Relaxed crystal structures

TmPt2Si2 (I4/mmm), relaxed in r2SCAN:
{"group": "I4/mmm", "cell": {"a": 4.146, "c": 9.766}, "sites": [["Tm", "2a", 0, 0, 0], ["Pt", "4d", 0, 0.5, 0.25], ["Si", "4e", 0, 0, 0.3825]]}
